Relaxed point defects in HgS (P3221)

Each is one defect in a periodic cell, named by the atoms that it adds and removes. Nearby atoms may have rearranged, and its site needn't be the most stable one. Unless it was free, the lattice is the bulk crystal's, which may come from another functional.

One interstitial Mg atom (Hg27MgS27, charge +1, atomic moments summing to 0.7 μB), loosely relaxed in r2SCAN+rVV10:
55
Lattice="6.2414 -3.6035 -9.5335 0 7.207 -9.5335 6.2414 3.6035 9.5335" pbc="T T T"
Hg 5.696 4.682 -16
S 5.175 1.94 -14.396
S 3.158 5.378 -14.286
S 7.25 5.387 -14.294
Hg 7.394 3.597 -12.694
S 7.24 1.744 -11.163
S 9.336 5.387 -11.183
S 5.205 5.399 -11.112
Hg 7.734 6.158 -9.567
Hg 5.686 2.517 -9.505
Hg 9.839 2.626 -9.516
Hg 3.643 6.164 -9.467
S 6.46 -0.088 -8.096
S 10.42 7.274 -8.053
S 8.323 3.665 -8.002
S 6.295 7.248 -7.971
S 4.234 3.622 -7.946
S 2.258 7.333 -7.863
Hg 7.593 1.097 -6.356
Hg 9.776 4.67 -6.372
Hg 7.807 8.167 -6.359
Hg 3.637 1.044 -6.298
Hg 5.697 4.593 -6.312
Hg 1.535 4.524 -6.247
Hg 3.73 8.021 -6.088
S 9.293 1.796 -4.825
S 5.226 1.823 -4.708
S 3.155 5.38 -4.72
S 7.286 5.42 -4.726
S 1.057 1.833 -4.558
S 5.32 9.026 -4.642
Hg 9.351 -0.087 -3.315
Hg 11.584 3.832 -3.196
Hg 5.335 0.043 -3.098
Hg 7.48 3.636 -3.129
Hg 5.481 7.227 -3.058
Hg 9.573 7.191 -3.138
Hg 3.404 3.679 -3.024
S 10.881 1.954 -1.864
S 7.32 1.799 -1.599
S 5.242 5.422 -1.512
S 9.361 5.408 -1.54
S 7.399 8.913 -1.53
S 3.254 1.938 -1.387
Hg 0.665 1.421 -0.936
Hg 5.664 9.634 0.027
Hg 5.799 2.554 0.07
Hg 9.712 2.636 0.118
Hg 7.771 6.156 0.088
Mg 2.369 2.517 0.9
S 4.345 3.711 1.608
S 6.285 7.241 1.635
S 8.305 3.689 1.731
Hg 5.589 4.723 3.448
Hg 7.643 3.361 6.194

One interstitial O atom (Hg27OS27, charge +2), loosely relaxed in r2SCAN+rVV10:
55
Lattice="6.2414 -3.6035 -9.5335 0 7.207 -9.5335 6.2414 3.6035 9.5335" pbc="T T T"
Hg 5.091 4.619 -15.932
S 7.297 4.942 -14.911
Hg 7.928 3.556 -12.683
S 5.457 5.313 -11.395
S 9.288 5.337 -11.339
S 7.151 1.697 -11.225
Hg 7.617 -0.826 -9.671
Hg 3.497 5.442 -9.739
Hg 7.568 6.004 -9.674
Hg 5.581 2.469 -9.569
S 10.202 7.093 -8.237
S 8.252 3.611 -8.073
S 6.091 0.068 -8.043
S 4.175 3.725 -7.991
S 6.186 7.16 -7.989
O 1.822 6.698 -7.714
Hg 7.632 0.985 -6.436
Hg 9.747 4.573 -6.44
Hg 5.686 4.737 -6.387
Hg 7.729 8.176 -6.43
Hg 3.513 0.964 -6.305
Hg 1.464 4.521 -6.236
Hg 4.165 8.417 -6.045
S 9.263 1.769 -4.866
S 11.362 5.403 -4.862
S 5.14 1.837 -4.768
S 9.378 8.93 -4.799
S 1.085 1.855 -4.736
S 3.142 5.406 -4.738
S 7.3 5.374 -4.732
S 5.729 9.098 -4.413
Hg 9.489 0.021 -3.26
Hg 9.584 7.067 -3.254
Hg 5.356 0.049 -3.206
Hg 7.431 3.528 -3.206
Hg 11.542 3.619 -3.247
Hg 3.362 3.614 -3.121
Hg 1.366 0.231 -2.985
Hg 5.574 7.169 -3.019
S 11.354 1.755 -1.728
S 7.267 1.763 -1.583
S 9.367 5.371 -1.557
S 3.144 1.841 -1.466
S 5.216 5.353 -1.523
S 7.55 9.183 -1.404
Hg 9.758 2.489 -0.07
Hg 5.701 2.567 0.049
Hg 7.714 6.067 0.046
Hg 3.56 6.15 0.002
Hg 5.816 9.782 0.145
S 4.235 3.615 1.63
S 8.337 3.569 1.566
S 6.268 7.211 1.585
S 2.078 0.893 2.333
Hg 5.694 4.663 3.226

One interstitial O atom (Hg27OS27, charge -1, atomic moments summing to 0.8 μB), relaxed in r2SCAN+rVV10:
55
Lattice="6.2414 -3.6035 -9.5335 0 7.207 -9.5335 6.2414 3.6035 9.5335" pbc="T T T"
Hg 5.664 4.651 -15.897
S 5.195 1.799 -14.283
Hg 7.397 3.622 -12.69
S 9.362 5.403 -11.157
S 7.28 1.813 -11.12
S 5.149 5.484 -11.023
Hg 5.679 2.576 -9.511
Hg 7.816 6.15 -9.491
Hg 3.495 6.278 -9.457
S 6.38 -0.072 -8.011
S 8.359 3.623 -7.982
S 10.416 7.225 -7.955
S 4.206 3.59 -7.925
S 6.379 7.152 -7.877
S 1.804 6.938 -7.823
Hg 3.64 0.999 -6.369
Hg 7.823 0.958 -6.388
Hg 1.447 4.595 -6.361
Hg 3.464 8.142 -6.371
Hg 5.699 4.598 -6.336
Hg 9.81 4.614 -6.335
Hg 7.815 8.193 -6.288
S 5.269 1.77 -4.792
S 3.094 5.466 -4.814
S 3.139 -1.765 -4.695
S 7.218 -1.766 -4.7
S 9.324 1.835 -4.731
S 7.311 5.373 -4.731
Hg 3.254 3.656 -3.304
Hg 5.335 7.257 -3.256
Hg 9.522 0.013 -3.187
Hg 11.59 3.595 -3.176
Hg 5.364 0.036 -3.122
Hg 7.4 3.599 -3.117
Hg 9.54 7.26 -3.102
S 3.064 1.808 -1.858
S 5.217 5.461 -1.678
S 7.221 9.014 -1.661
S 11.418 1.797 -1.601
S 9.38 5.426 -1.564
S 7.266 1.812 -1.525
Hg 5.522 2.385 0.031
Hg 1.679 2.518 -0.013
Hg 9.822 2.569 0.005
Hg 3.61 6.195 -0.043
Hg 7.707 6.172 -0.022
Hg 5.635 9.769 -0.018
O 3.711 1.337 0.896
S 4.181 3.909 1.48
S 6.213 7.22 1.517
S 8.365 3.609 1.592
Hg 5.685 4.686 3.133
S 5.11 1.823 4.682
S 7.263 5.426 4.742
Hg 7.405 3.622 6.318

One interstitial O atom (Hg27OS27, charge +1, atomic moments summing to 0.7 μB), loosely relaxed in r2SCAN+rVV10:
55
Lattice="6.2414 -3.6035 -9.5335 0 7.207 -9.5335 6.2414 3.6035 9.5335" pbc="T T T"
Hg 5.662 4.653 -15.977
S 5.231 1.823 -14.317
Hg 7.516 3.645 -12.822
S 5.396 5.39 -11.313
S 7.32 1.889 -11.189
S 9.366 5.448 -11.15
Hg 3.663 5.911 -9.756
Hg 7.704 -0.814 -9.658
Hg 5.687 2.607 -9.581
Hg 9.808 2.635 -9.553
Hg 7.734 6.205 -9.552
S 6.252 0.148 -8.02
S 4.214 3.659 -7.995
S 8.354 3.667 -7.975
S 6.232 7.233 -7.965
S 10.39 7.23 -8.002
S 2.535 6.995 -7.825
Hg 3.583 1.013 -6.373
Hg 7.744 1.093 -6.387
Hg 5.696 4.631 -6.364
Hg 9.849 4.651 -6.372
Hg 7.746 8.226 -6.361
Hg 1.501 4.484 -6.227
S 7.389 -1.81 -4.945
S 3.139 -1.796 -4.778
S 5.193 1.848 -4.799
S 9.366 1.83 -4.776
S 7.288 5.42 -4.754
S 1.054 1.802 -4.749
S 3.171 5.375 -4.744
S 5.389 9.062 -4.559
Hg 5.422 0.046 -3.263
Hg 9.529 0.046 -3.186
Hg 7.457 3.624 -3.181
Hg 11.584 3.632 -3.197
Hg 9.525 7.197 -3.226
Hg 3.357 3.592 -3.134
Hg 5.406 7.174 -3.103
S 7.291 1.835 -1.599
S 11.465 1.844 -1.605
S 9.395 5.443 -1.599
S 3.135 1.808 -1.527
S 5.211 5.385 -1.525
S 7.422 9.063 -1.488
Hg 5.672 2.541 0.017
Hg 9.827 2.59 -0.022
Hg 7.778 6.172 0.018
Hg 5.656 9.798 -0.026
O 1.313 0.562 1.202
S 4.177 3.518 1.637
S 8.344 3.624 1.554
S 6.298 7.218 1.594
Hg 5.668 4.61 3.202
Hg 3.706 1.307 3.339
Hg 7.543 3.624 6.393

One interstitial O atom (Hg72OS72), loosely relaxed in r2SCAN+rVV10:
145
Lattice="6.2414 -10.8105 9.5335 -12.4828 0 9.5335 -8.3219 -14.414 0" pbc="T T T"
O -7.174 -13.841 1.178
S -4.162 -10.878 1.623
S -6.222 -7.2 1.595
S 0.013 -3.654 1.622
S -4.137 -3.626 1.591
Hg -8.934 -13.4 3.137
Hg -4.61 -13.361 3.181
Hg -6.84 -9.78 3.184
Hg -2.676 -9.817 3.186
Hg -4.735 -6.199 3.182
Hg -0.593 -6.237 3.188
Hg -2.661 -2.589 3.174
Hg -6.85 -17.162 3.295
S -7.26 -12.663 4.692
S -5.171 -1.833 4.746
S -5.201 -16.29 4.804
S -9.361 -16.241 4.77
S -11.486 -12.605 4.798
S -3.052 -12.589 4.84
S -9.376 -9.023 4.78
S -5.209 -9.034 4.769
S -1.049 -9.042 4.768
S 1.022 -5.463 4.78
S -7.288 -5.422 4.777
S -3.118 -5.435 4.771
Hg -15.432 -14.4 6.307
Hg -7.138 -14.417 6.324
Hg -9.226 -10.821 6.35
Hg -5.038 -3.617 6.347
Hg -9.231 -18.017 6.372
Hg -5.043 -18.047 6.415
Hg -11.308 -14.408 6.36
Hg -2.977 -14.411 6.384
Hg -13.387 -10.809 6.355
Hg -5.076 -10.819 6.359
Hg -0.894 -10.818 6.37
Hg -11.313 -7.212 6.367
Hg -7.147 -7.206 6.367
Hg -2.983 -7.218 6.363
Hg 1.164 -7.238 6.378
Hg -9.234 -3.609 6.355
S -7.192 -1.821 7.833
S -1.07 -19.776 7.936
S -11.42 -16.205 7.939
S -7.278 -16.19 7.936
S 1.021 -16.211 7.947
S -13.538 -12.594 7.949
S -9.353 -12.604 7.94
S -5.213 -12.606 7.946
S 3.084 -12.62 7.941
S -11.451 -9.006 7.948
S -7.284 -8.999 7.95
S -3.126 -9.007 7.949
S -5.196 -5.398 7.947
S -3.142 -23.417 7.959
S -9.363 -19.81 7.953
S -5.211 -19.841 7.983
S -3.128 -16.203 7.96
S -17.696 -12.595 7.969
S -1.028 -12.601 7.97
S 1.03 -9.021 7.969
S -13.529 -5.412 7.956
S -9.367 -5.388 7.954
S -11.443 -1.786 8.001
Hg -17.115 -15.484 9.436
Hg -0.613 -22.497 9.464
Hg -10.978 -19.035 9.542
Hg 1.478 -19.005 9.521
Hg -13.029 -15.427 9.532
Hg -8.886 -15.416 9.532
Hg -4.748 -15.429 9.545
Hg -0.592 -15.427 9.536
Hg -15.16 -11.84 9.538
Hg -10.974 -11.828 9.526
Hg -6.818 -11.825 9.542
Hg -2.66 -11.827 9.541
Hg 1.472 -11.846 9.542
Hg 5.595 -11.84 9.546
Hg -13.069 -8.247 9.543
Hg -8.9 -8.226 9.536
Hg -4.743 -8.224 9.533
Hg -0.587 -8.237 9.55
Hg -15.146 -4.631 9.536
Hg -10.984 -4.622 9.546
Hg -6.811 -4.627 9.54
Hg -4.752 -22.663 9.564
Hg -6.831 -19.042 9.554
Hg -2.679 -19.03 9.554
S -10.384 -21.618 11.127
S -6.231 -21.631 11.146
S -2.089 -21.53 11.101
S -16.615 -18.021 11.123
S -12.453 -18.015 11.128
S -8.303 -18.008 11.132
S -4.156 -17.998 11.139
S -14.515 -14.419 11.115
S -10.363 -14.416 11.13
S -6.221 -14.411 11.137
S -2.061 -14.419 11.137
S -12.454 -10.827 11.12
S -8.293 -10.816 11.137
S -4.146 -10.817 11.123
S 0.01 -10.818 11.143
S 4.091 -10.844 11.146
S -14.555 -7.257 11.137
S -10.381 -7.223 11.125
S -6.217 -7.212 11.126
S -18.503 -14.724 11.27
Hg -6.834 -24.206 12.724
Hg -13.065 -20.62 12.72
Hg -8.907 -20.603 12.715
Hg -4.744 -20.608 12.718
Hg -15.138 -17.02 12.715
Hg -10.975 -17.01 12.721
Hg -6.819 -17.008 12.723
Hg -2.67 -16.997 12.725
Hg -13.033 -13.412 12.704
Hg -8.892 -13.406 12.728
Hg -4.74 -13.402 12.722
Hg -0.571 -13.408 12.713
Hg -10.982 -9.816 12.714
Hg -6.819 -9.815 12.733
Hg -2.674 -9.796 12.709
Hg -8.903 -6.227 12.72
S -9.39 -23.405 14.29
S -15.618 -19.855 14.304
S -11.458 -19.838 14.31
S -7.302 -19.822 14.311
S -13.534 -16.214 14.29
S -9.37 -16.235 14.318
S -5.212 -16.23 14.318
S -11.437 -12.631 14.305
S -7.285 -12.637 14.327
S -3.128 -12.624 14.31
S -9.378 -9.034 14.311
S -5.214 -9.04 14.329
Hg -15.491 -21.635 15.9
Hg -11.296 -21.629 15.894
Hg -13.404 -17.994 15.884
Hg -9.231 -18.033 15.895
Hg -11.295 -14.412 15.903
Hg -7.148 -14.428 15.909
Hg -9.243 -10.823 15.898
Hg -5.074 -10.818 15.934
S -9.39 -19.817 17.49

One interstitial Na atom (Hg27NaS27, charge +1), relaxed in r2SCAN+rVV10:
55
Lattice="6.2414 -3.6035 -9.5335 0 7.207 -9.5335 6.2414 3.6035 9.5335" pbc="T T T"
Hg 5.676 4.62 -15.882
S 3.123 5.432 -14.214
Hg 7.381 3.644 -12.688
S 7.258 1.831 -11.127
S 5.205 5.438 -11.06
S 9.356 5.425 -11.114
Hg 7.618 -0.992 -9.603
Hg 5.629 2.533 -9.513
Hg 9.679 2.608 -9.54
Hg 3.336 5.747 -9.497
Hg 7.756 6.162 -9.497
Hg 11.842 6.169 -9.529
S 6.226 0.043 -7.952
S 2.102 7.278 -8.017
S 4.165 3.588 -7.916
S 8.271 3.651 -7.909
S 10.411 7.242 -7.934
S 6.331 7.098 -7.819
Hg 7.731 1.015 -6.365
Hg 3.568 1.05 -6.27
Hg 1.421 4.629 -6.341
Hg 9.779 4.634 -6.329
Hg 5.635 4.682 -6.323
Hg 3.499 8.175 -6.263
Hg 7.775 8.253 -6.299
S 3.072 5.465 -4.823
S 7.262 -1.776 -4.745
S 5.199 1.822 -4.684
S 9.317 1.799 -4.746
S 7.251 5.419 -4.682
S 11.404 5.407 -4.742
Hg 9.481 0.008 -3.163
Hg 7.463 3.539 -3.228
Hg 11.578 3.589 -3.188
Hg 3.263 3.682 -3.229
Hg 9.545 7.187 -3.165
Hg 5.417 7.258 -3.211
Hg 5.28 0.01 -3.124
S 2.931 1.842 -1.73
S 11.434 1.792 -1.609
S 5.041 5.461 -1.642
S 7.235 9.013 -1.594
S 7.272 1.898 -1.478
S 9.372 5.428 -1.531
Hg 9.835 2.516 0.021
Hg 6.114 3.46 -0.034
Hg 7.781 6.294 0.016
Na 4.574 1.145 0.205
S 4.201 3.704 1.477
S 6.22 7.249 1.538
S 8.396 3.555 1.646
Hg 5.561 4.632 3.229
S 7.229 5.412 4.743
S 5.163 1.854 4.755
Hg 7.45 3.619 6.344

One interstitial Na atom (Hg27NaS27, charge -1), relaxed in r2SCAN+rVV10:
55
Lattice="6.2414 -3.6035 -9.5335 0 7.207 -9.5335 6.2414 3.6035 9.5335" pbc="T T T"
Hg 5.811 4.602 -16.006
S 5.205 1.865 -14.272
S 3.141 5.473 -14.101
Hg 7.317 3.72 -12.601
S 7.279 1.814 -11.128
S 9.336 5.437 -11.117
S 5.393 5.442 -11.042
Hg 9.74 2.606 -9.602
Hg 2.918 5.118 -9.556
Hg 11.699 6.198 -9.621
Hg 7.636 6.126 -9.515
Hg 5.723 2.481 -9.422
S 1.924 7.4 -7.996
S 6.267 0.039 -7.946
S 8.352 3.664 -7.943
S 10.37 7.252 -7.92
S 6.342 7.17 -7.757
S 4.369 3.373 -7.665
Hg 1.458 4.703 -6.491
Hg 3.392 8.328 -6.373
Hg 7.706 1.062 -6.317
Hg 9.838 4.686 -6.345
Hg 3.656 1.041 -6.231
Hg 5.783 4.63 -6.213
Hg 7.814 8.307 -6.228
S 3.085 5.463 -4.889
S 0.996 1.926 -4.828
S 7.274 -1.749 -4.739
S 9.355 1.835 -4.744
S 5.291 1.811 -4.622
S 7.377 5.492 -4.638
Hg 3.277 3.683 -3.28
Hg 5.254 7.262 -3.293
Hg 9.547 -0.016 -3.211
Hg 11.614 3.652 -3.173
Hg 5.525 -0.045 -3.139
Hg 7.566 3.643 -3.129
Hg 9.577 7.247 -3.025
S 6.868 9.039 -1.859
S 2.984 1.833 -1.762
S 5.075 5.431 -1.717
S 11.432 1.854 -1.578
S 7.388 1.909 -1.461
S 9.414 5.357 -1.518
Na 4.351 0.384 0.033
Hg 1.438 2.503 -0.028
Hg 5.883 2.989 0.009
Hg 7.728 6.194 0.004
Hg 9.853 2.562 0.097
S 4.175 3.731 1.47
S 6.151 7.223 1.519
S 8.398 3.573 1.732
Hg 5.591 4.741 3.152
S 5.084 1.879 4.661
Hg 7.369 3.691 6.255

One interstitial Na atom (Hg27NaS27, atomic moments summing to 0.7 μB), relaxed in r2SCAN+rVV10:
55
Lattice="6.2414 -3.6035 -9.5335 0 7.207 -9.5335 6.2414 3.6035 9.5335" pbc="T T T"
Hg 5.747 4.611 -15.939
S 5.179 1.83 -14.271
Hg 7.356 3.676 -12.656
S 7.282 1.815 -11.145
S 9.345 5.436 -11.111
S 5.263 5.49 -11.006
Hg 7.675 -1.082 -9.554
Hg 9.729 2.602 -9.572
Hg 11.734 6.171 -9.572
Hg 5.685 2.492 -9.487
Hg 2.997 5.265 -9.529
Hg 7.667 6.126 -9.513
S 6.255 0.04 -7.953
S 2.064 7.333 -8.038
S 8.31 3.648 -7.939
S 10.382 7.253 -7.91
S 4.258 3.491 -7.826
S 6.347 7.151 -7.769
Hg 1.426 4.671 -6.393
Hg 3.606 1.048 -6.263
Hg 7.711 1.053 -6.336
Hg 5.693 4.676 -6.283
Hg 9.798 4.662 -6.34
Hg 3.474 8.278 -6.343
Hg 7.802 8.299 -6.247
S 3.094 5.473 -4.858
S 7.27 -1.763 -4.741
S 5.246 1.826 -4.688
S 9.34 1.823 -4.744
S 7.32 5.453 -4.669
S 3.142 -1.741 -4.609
Hg 3.288 3.69 -3.26
Hg 5.326 7.246 -3.251
Hg 5.429 -0.029 -3.164
Hg 9.528 0.003 -3.186
Hg 7.513 3.605 -3.169
Hg 11.61 3.612 -3.175
Hg 9.572 7.203 -3.11
S 2.978 1.848 -1.753
S 5.105 5.448 -1.656
S 7.072 9.032 -1.697
S 11.441 1.814 -1.584
S 7.337 1.888 -1.487
S 9.387 5.384 -1.529
Na 4.463 0.563 0.024
Hg 5.919 3.066 0.009
Hg 7.705 6.167 0.005
Hg 9.849 2.549 0.059
S 4.178 3.698 1.496
S 6.183 7.236 1.534
S 8.387 3.589 1.67
Hg 5.581 4.696 3.188
S 5.14 1.868 4.736
S 7.234 5.484 4.726
Hg 7.445 3.664 6.306

One interstitial Ni atom (Hg27NiS27, charge +2, atomic moments summing to 1.8 μB), loosely relaxed in r2SCAN+rVV10:
55
Lattice="6.2414 -3.6035 -9.5335 0 7.207 -9.5335 6.2414 3.6035 9.5335" pbc="T T T"
Hg 5.637 4.623 -15.913
Hg 7.362 3.62 -12.705
S 5.214 5.373 -11.213
S 7.261 1.806 -11.149
S 9.296 5.514 -11.104
Hg 7.539 6.28 -9.657
Hg 7.513 -0.941 -9.613
Hg 5.612 2.552 -9.579
Hg 9.689 2.699 -9.581
Hg 3.431 5.756 -9.552
Hg 11.883 6.188 -9.484
S 4.118 3.617 -8.016
S 8.251 3.717 -7.989
S 6.058 7.329 -8.03
S 10.385 7.255 -7.98
S 2.324 7.413 -8.025
S 6.17 0.11 -7.942
Hg 7.764 1.042 -6.428
Hg 5.55 4.666 -6.387
Hg 9.785 4.693 -6.423
Hg 7.583 8.34 -6.408
Hg 3.529 0.999 -6.265
Hg 1.43 4.388 -6.252
Hg 3.421 8.042 -5.941
S 9.467 1.753 -4.911
S 7.199 5.513 -4.863
S 7.274 -1.814 -4.798
S 3.072 5.281 -4.763
S 11.406 5.414 -4.802
S 5.16 1.851 -4.705
S 5.212 9.014 -4.65
Hg 7.548 3.642 -3.427
Hg 9.492 7.191 -3.266
Hg 5.302 0.027 -3.168
Hg 9.529 0.016 -3.239
Hg 11.566 3.609 -3.243
Hg 5.405 7.194 -3.121
Hg 3.443 3.571 -3.049
S 7.451 1.908 -1.777
S 11.481 1.807 -1.662
S 5.082 5.414 -1.565
S 9.349 5.437 -1.632
S 7.32 8.992 -1.462
S 3.093 1.762 -1.403
Hg 6.106 3.07 -0.21
Hg 9.897 2.568 -0.034
Hg 7.77 6.171 0.013
Ni 4.158 1.304 0.664
S 4.343 3.491 1.4
S 8.408 3.591 1.539
S 6.227 7.09 1.597
Hg 5.673 4.451 3.224
S 9.279 1.8 4.717
S 7.314 5.296 4.794
Hg 7.492 3.526 6.406

One interstitial Ni atom (Hg27NiS27), relaxed in r2SCAN+rVV10:
55
Lattice="6.2414 -3.6035 -9.5335 0 7.207 -9.5335 6.2414 3.6035 9.5335" pbc="T T T"
Hg 5.711 4.631 -15.909
S 5.206 1.823 -14.312
S 7.333 5.383 -14.304
Hg 7.499 3.569 -12.717
S 5.27 5.396 -11.157
S 7.273 1.796 -11.09
S 9.395 5.389 -11.138
Hg 7.253 -0.995 -9.665
Hg 3.596 6.095 -9.568
Hg 5.632 2.575 -9.51
Hg 7.781 6.146 -9.533
S 8.36 3.629 -7.978
S 4.163 3.669 -7.952
S 2.104 7.167 -7.992
S 6.317 7.23 -7.973
S 10.473 7.249 -7.995
S 6.063 0.155 -7.857
Hg 7.708 1.044 -6.364
Hg 9.843 4.641 -6.385
Hg 7.797 8.209 -6.356
Hg 3.545 1.054 -6.316
Hg 1.526 4.507 -6.28
Hg 5.644 4.653 -6.337
Hg 3.58 8.285 -6.264
S 3.156 -1.796 -4.758
S 9.38 1.761 -4.797
S 7.302 5.423 -4.776
S 5.14 1.852 -4.68
S 3.118 5.386 -4.714
S 5.264 9.029 -4.694
Hg 9.523 -0.075 -3.249
Hg 5.329 0.01 -3.169
Hg 7.512 3.609 -3.225
Hg 11.608 3.595 -3.24
Hg 5.433 7.195 -3.159
Hg 9.577 7.212 -3.175
Hg 3.355 3.6 -3.056
S 7.397 1.802 -1.645
S 11.405 1.83 -1.601
S 5.229 5.386 -1.596
S 9.392 5.41 -1.588
S 7.337 8.966 -1.593
S 2.985 1.757 -1.489
Hg 5.747 2.484 -0.053
Hg 9.724 2.556 -0.01
Hg 7.746 6.138 0.005
Hg 3.576 6.159 -0.024
Hg 5.748 9.741 0.037
Ni 3.269 1.715 0.77
S 4.14 3.65 1.384
S 8.304 3.644 1.596
S 6.282 7.203 1.584
Hg 5.608 4.534 3.162
S 7.221 5.384 4.791
Hg 7.476 3.573 6.354

One interstitial Ni atom (Hg27NiS27, charge +1, atomic moments summing to 0.9 μB), relaxed in r2SCAN+rVV10:
55
Lattice="6.2414 -3.6035 -9.5335 0 7.207 -9.5335 6.2414 3.6035 9.5335" pbc="T T T"
Hg 5.672 4.616 -15.912
S 3.151 5.4 -14.291
S 7.317 5.366 -14.334
Hg 7.441 3.575 -12.726
S 5.288 5.383 -11.181
S 9.392 5.397 -11.164
S 7.275 1.805 -11.101
Hg 7.232 -0.934 -9.738
Hg 5.653 2.582 -9.512
Hg 3.675 5.989 -9.511
Hg 7.787 6.157 -9.548
S 8.351 3.644 -7.994
S 2.179 7.196 -8.022
S 6.32 7.247 -7.993
S 10.449 7.238 -8.008
S 6.07 0.128 -7.872
S 4.186 3.653 -7.938
Hg 7.717 1.015 -6.392
Hg 9.831 4.632 -6.39
Hg 7.795 8.203 -6.356
Hg 3.544 1.049 -6.269
Hg 1.472 4.455 -6.263
Hg 5.68 4.625 -6.331
Hg 3.532 7.996 -6.128
S 9.389 1.742 -4.841
S 3.078 5.379 -4.754
S 7.306 5.427 -4.767
S 11.424 5.421 -4.78
S 5.236 9.001 -4.773
S 5.134 1.874 -4.651
Hg 9.479 -0.063 -3.262
Hg 7.513 3.631 -3.207
Hg 11.53 3.605 -3.236
Hg 5.468 7.238 -3.165
Hg 9.554 7.211 -3.169
Hg 5.314 0.031 -3.146
Hg 3.461 3.673 -3.015
S 7.412 1.804 -1.66
S 11.37 1.823 -1.623
S 5.21 5.418 -1.632
S 9.395 5.424 -1.571
S 7.325 8.989 -1.571
S 2.994 1.816 -1.483
Hg 3.565 6.227 -0.067
Hg 5.863 2.561 -0.015
Hg 9.742 2.555 0.016
Hg 7.776 6.153 0.039
Hg 5.687 9.752 -0.004
Ni 3.275 1.76 0.763
S 4.222 3.71 1.37
S 8.33 3.649 1.617
S 6.259 7.165 1.587
Hg 5.609 4.507 3.228
S 7.229 5.372 4.807
Hg 7.439 3.576 6.377

One interstitial Ni atom (Hg27NiS27, charge +3, atomic moments summing to 2.5 μB), loosely relaxed in r2SCAN+rVV10:
55
Lattice="6.2414 -3.6035 -9.5335 0 7.207 -9.5335 6.2414 3.6035 9.5335" pbc="T T T"
Hg 5.666 4.594 -15.928
S 7.309 5.347 -14.347
S 3.158 5.389 -14.305
Hg 7.464 3.577 -12.716
S 5.278 5.384 -11.198
S 9.353 5.382 -11.164
S 7.275 1.805 -11.093
Hg 7.208 -0.909 -9.794
Hg 9.763 2.623 -9.626
Hg 7.744 6.166 -9.559
Hg 5.656 2.594 -9.505
Hg 3.67 5.925 -9.502
S 8.325 3.646 -7.995
S 2.201 7.192 -8.029
S 10.427 7.233 -8.022
S 6.276 7.28 -8.007
S 6.098 0.081 -7.888
S 4.184 3.659 -7.929
Hg 7.746 0.996 -6.429
Hg 9.806 4.643 -6.407
Hg 7.773 8.23 -6.37
Hg 1.428 4.44 -6.272
Hg 5.671 4.647 -6.328
Hg 3.507 1.071 -6.221
Hg 3.507 7.963 -6.075
S 9.405 1.716 -4.862
S 3.026 5.372 -4.763
S 7.302 5.438 -4.764
S 11.411 5.413 -4.795
S 5.243 8.999 -4.778
S 5.125 1.902 -4.631
Hg 9.485 -0.092 -3.275
Hg 7.552 3.648 -3.192
Hg 11.522 3.607 -3.246
Hg 5.511 7.235 -3.171
Hg 9.573 7.217 -3.165
Hg 5.32 0.045 -3.137
Hg 3.629 3.672 -3.024
S 7.448 1.802 -1.67
S 11.381 1.841 -1.624
S 5.188 5.413 -1.646
S 9.408 5.434 -1.563
S 7.309 8.955 -1.552
S 2.943 1.826 -1.459
Hg 9.751 2.539 0.041
Hg 5.999 2.631 0.023
Hg 5.656 9.747 -0.02
Hg 7.788 6.128 0.064
Ni 3.234 1.828 0.757
S 4.31 3.739 1.335
S 8.344 3.656 1.635
S 6.227 7.102 1.6
Hg 5.575 4.595 3.281
S 7.263 5.356 4.844
Hg 7.418 3.516 6.37

One interstitial Al atom (AlHg27S27, charge +3), loosely relaxed in r2SCAN+rVV10:
55
Lattice="6.2414 -3.6035 -9.5335 0 7.207 -9.5335 6.2414 3.6035 9.5335" pbc="T T T"
Hg 5.663 4.663 -15.957
Hg 7.418 3.596 -12.83
Hg 7.154 -0.472 -11.461
S 9.343 5.316 -11.133
S 5.254 5.365 -11.099
S 7.342 1.991 -11.023
Hg 5.545 2.617 -9.548
Hg 3.655 6.089 -9.471
Hg 7.735 6.126 -9.55
Hg 11.913 6.232 -9.538
S 6.765 -0.291 -8.276
S 8.311 3.585 -7.961
S 10.418 7.299 -8.036
S 4.159 3.639 -7.891
S 6.312 7.205 -7.938
S 2.257 7.359 -7.931
Hg 7.761 1.032 -6.544
Hg 9.757 4.785 -6.489
Hg 5.693 4.619 -6.326
Hg 7.785 8.197 -6.32
Hg 3.575 1.024 -6.223
Hg 1.434 4.424 -6.164
Hg 3.68 7.935 -6.033
S 7.237 -1.76 -4.806
S 9.338 1.658 -4.835
S 11.299 5.512 -4.794
S 3.121 -1.777 -4.721
S 5.224 1.814 -4.659
S 3.025 5.416 -4.699
S 7.274 5.406 -4.703
S 1.125 1.732 -4.6
S 5.293 9.002 -4.648
Hg 10.873 3.638 -3.401
Hg 9.46 -0.183 -3.266
Hg 5.422 -0.038 -3.127
Hg 7.45 3.618 -3.132
Hg 3.963 3.656 -3.126
Hg 9.531 7.251 -3.124
Hg 5.528 7.227 -3.041
S 11.196 1.839 -1.767
S 7.433 1.776 -1.607
S 5.249 5.37 -1.523
S 9.381 5.472 -1.504
S 3.03 1.86 -1.402
S 7.353 8.948 -1.417
Hg 3.586 6.192 0.008
Hg 5.923 2.447 0.105
Hg 9.843 2.601 0.092
Hg 7.765 6.084 0.186
Al 2.47 2.278 0.764
S 4.268 3.507 1.487
S 8.379 3.655 1.66
S 6.2 7.051 1.747
Hg 5.472 4.816 3.428
Hg 7.528 3.42 6.391
